Relaxed structures from a DFT study of the etch step CCl4(g) → CCl (on 3 Ru) + 3 Cl (each on 2 Ru) (CCl4 breaking its C-Cl bond) on bare Ru(10-10)

They can include metastable forms and reference structures, such as a clean host or a free molecule. Learned potentials proposed many of the starting structures, and made any amorphous part.

A slab (Ru64), relaxed in r2SCAN+rVV10 with the first 32 atoms held:
64
Lattice="10.788 0 0 -5.394 8.5036 0 0 0 27.5" pbc="T T F"
Ru 0 1.063 6
Ru 2.697 1.063 6
Ru 5.394 1.063 6
Ru 8.091 1.063 6
Ru -2.697 5.315 6
Ru 0 5.315 6
Ru 2.697 5.315 6
Ru 5.394 5.315 6
Ru -1.349 3.189 6.779
Ru 1.349 3.189 6.779
Ru 4.046 3.189 6.779
Ru 6.743 3.189 6.779
Ru -4.045 7.441 6.779
Ru -1.348 7.441 6.779
Ru 1.349 7.441 6.779
Ru 4.046 7.441 6.779
Ru 1.349 1.063 8.336
Ru 4.045 1.063 8.336
Ru 6.743 1.063 8.336
Ru 9.44 1.063 8.336
Ru -1.349 5.315 8.336
Ru 1.349 5.315 8.336
Ru 4.046 5.315 8.336
Ru 6.743 5.315 8.336
Ru 0 3.189 9.114
Ru 2.697 3.189 9.114
Ru 5.394 3.189 9.114
Ru 8.091 3.189 9.114
Ru -2.697 7.441 9.114
Ru 0 7.441 9.114
Ru 2.697 7.441 9.114
Ru 5.394 7.441 9.114
Ru 0 1.062 10.698
Ru 2.697 1.064 10.699
Ru 5.394 1.063 10.699
Ru 8.091 1.063 10.699
Ru -2.697 5.315 10.699
Ru 0 5.314 10.699
Ru 2.697 5.315 10.699
Ru 5.394 5.314 10.698
Ru -1.348 3.189 11.468
Ru 1.349 3.189 11.469
Ru 4.046 3.189 11.469
Ru 6.743 3.189 11.469
Ru -4.046 7.441 11.469
Ru -1.349 7.441 11.468
Ru 1.349 7.441 11.469
Ru 4.045 7.441 11.469
Ru 1.349 1.063 13.011
Ru 4.045 1.063 13.011
Ru 6.742 1.063 13.011
Ru 9.439 1.063 13.01
Ru -1.348 5.315 13.011
Ru 1.349 5.315 13.011
Ru 4.046 5.315 13.01
Ru 6.742 5.315 13.011
Ru 0 3.188 13.693
Ru 2.697 3.189 13.694
Ru 5.394 3.187 13.693
Ru 8.091 3.19 13.694
Ru -2.698 7.441 13.693
Ru 0.001 7.44 13.693
Ru 2.697 7.442 13.694
Ru 5.394 7.44 13.694

A slab (CCl4Ru64), relaxed in r2SCAN+rVV10 with the first 32 atoms held:
69
Lattice="10.788 0 0 -5.394 8.5036 0 0 0 27.5" pbc="T T F"
Ru 0 1.063 6
Ru 2.697 1.063 6
Ru 5.394 1.063 6
Ru 8.091 1.063 6
Ru -2.697 5.315 6
Ru 0 5.315 6
Ru 2.697 5.315 6
Ru 5.394 5.315 6
Ru -1.349 3.189 6.779
Ru 1.349 3.189 6.779
Ru 4.046 3.189 6.779
Ru 6.743 3.189 6.779
Ru -4.045 7.441 6.779
Ru -1.348 7.441 6.779
Ru 1.349 7.441 6.779
Ru 4.046 7.441 6.779
Ru 1.349 1.063 8.336
Ru 4.045 1.063 8.336
Ru 6.743 1.063 8.336
Ru 9.44 1.063 8.336
Ru -1.349 5.315 8.336
Ru 1.349 5.315 8.336
Ru 4.046 5.315 8.336
Ru 6.743 5.315 8.336
Ru 0 3.189 9.114
Ru 2.697 3.189 9.114
Ru 5.394 3.189 9.114
Ru 8.091 3.189 9.114
Ru -2.697 7.441 9.114
Ru 0 7.441 9.114
Ru 2.697 7.441 9.114
Ru 5.394 7.441 9.114
Ru -0.003 1.054 10.703
Ru 2.696 1.062 10.701
Ru 5.395 1.061 10.701
Ru 8.094 1.055 10.703
Ru -2.697 5.317 10.699
Ru 0 5.316 10.699
Ru 2.7 5.322 10.703
Ru 5.391 5.322 10.702
Ru -1.349 3.187 11.465
Ru 1.347 3.19 11.464
Ru 4.045 3.187 11.462
Ru 6.744 3.19 11.464
Ru -4.041 7.442 11.473
Ru -1.349 7.44 11.48
Ru 1.345 7.442 11.474
Ru 4.045 7.438 11.478
Ru 1.356 1.066 13.005
Ru 4.045 1.069 13.01
Ru 6.735 1.066 13.005
Ru 9.439 1.055 13.002
Ru -1.348 5.31 13.007
Ru 1.347 5.318 13.002
Ru 4.046 5.309 13.001
Ru 6.744 5.319 13.001
Ru 0.001 3.188 13.686
Ru 2.692 3.191 13.689
Ru 5.399 3.19 13.689
Ru 8.09 3.189 13.686
Ru -2.678 7.44 13.696
Ru -0.018 7.438 13.696
Ru 2.68 7.44 13.75
Ru 5.412 7.438 13.751
Cl 2.524 7.511 16.096
Cl 5.57 7.505 16.089
Cl 4.035 5.022 16.764
C 4.038 6.747 16.974
Cl 4.042 7.246 18.636
